Relaxed structures: GaAs0.6875Sb0.3125/In0.25Al0.75As on In0.25Al0.75As(001)

Each layer is strained to the substrate's lattice, and an alloy is one quasirandom cell.

A superlattice of the two layers (Al17As42Ga24In7Sb6), relaxed in r2SCAN:
96
Lattice="8.1614 0 0 0 8.1614 0 0 0 34.7357" pbc="T T T"
Ga 0.045 0.002 0.748
Ga 4.032 0.001 0.75
Ga 4.107 4.08 0.891
Ga 8.133 4.082 0.86
As 2.036 4.083 2.242
As 2.041 8.16 2.174
As 6.125 4.083 2.318
Sb 6.118 8.159 2.29
Ga 2.039 2.018 3.609
Ga 2.048 6.144 3.627
Ga 6.122 2.123 3.77
Ga 6.115 6.038 3.784
As 0.045 2.037 5.075
As 4.035 2.04 5.08
As 0.045 6.126 5.082
As 4.038 6.124 5.124
Ga 0.105 4.08 6.436
Ga 0.014 0.004 6.491
Ga 4.068 0.028 6.529
Ga 3.972 4.057 6.478
As 2.02 0.02 7.927
As 6.145 0.033 7.918
As 2.017 4.057 7.929
Sb 6.139 4.067 7.94
Ga 2.034 6.11 9.268
Ga 1.96 2.047 9.366
Ga 6.126 6.238 9.378
Ga 6.225 1.945 9.473
As 0.05 2.036 10.927
Sb 4.053 2.02 10.919
Sb 0.04 6.129 10.919
Sb 4.04 6.134 10.91
Ga 0.125 0.091 12.418
Ga 0.009 3.996 12.449
Ga 4.079 4.075 12.498
Ga 3.941 8.158 12.513
Sb 6.137 0.014 13.896
As 2.045 4.063 13.89
As 6.122 4.057 13.865
As 2.01 0.016 13.989
Ga 6.128 6.011 15.341
Ga 2.035 6.082 15.336
Ga 2.058 2.078 15.361
Ga 6.1 2.142 15.38
As 8.153 2.163 16.717
As 8.15 5.996 16.719
As 4.089 2.064 16.801
As 4.096 6.096 16.761
In 8.11 0.002 18.17
Al 4.098 4.087 18.206
Al 8.138 4.076 18.223
Al 4.121 8.155 18.162
As 2.04 4.082 19.527
As 2.138 8.157 19.56
As 6.014 0.006 19.741
As 6.113 4.074 19.671
In 2.057 2.046 21.141
Al 6.1 2.052 21.134
In 2.053 6.113 21.144
Al 6.103 6.108 21.098
As 8.06 2.036 22.629
As 4.2 6.113 22.627
As 8.04 6.123 22.6
As 4.18 2.044 22.661
Al 4.123 4.094 24.009
Al 8.111 4.094 24.002
Al 4.127 8.143 24.017
Al 8.112 8.146 24.008
As 2.045 4.176 25.317
As 2.039 8.064 25.338
As 6.108 4.079 25.448
As 6.121 -0.001 25.469
In 2.063 2.05 26.848
Al 6.105 2.049 26.843
Al 2.058 6.108 26.835
Al 6.108 6.11 26.841
As 8.15 6.031 28.193
As 8.049 2.129 28.288
As 4.1 6.127 28.277
As 4.201 2.031 28.373
Al 4.138 4.101 29.709
Al 8.099 4.103 29.708
Al 4.136 8.139 29.74
In 8.103 8.137 29.746
As 2.036 4.084 30.959
As 2.141 8.157 31.119
As 6.118 4.103 31.22
As 6.016 8.145 31.337
In 2.061 2.099 32.632
In 2.056 6.061 32.64
Al 6.105 2.07 32.672
Al 6.104 6.095 32.703
As 8.084 2.071 34.139
As 4.163 2.088 34.173
As 4.155 6.074 34.184
As 8.087 6.093 34.15
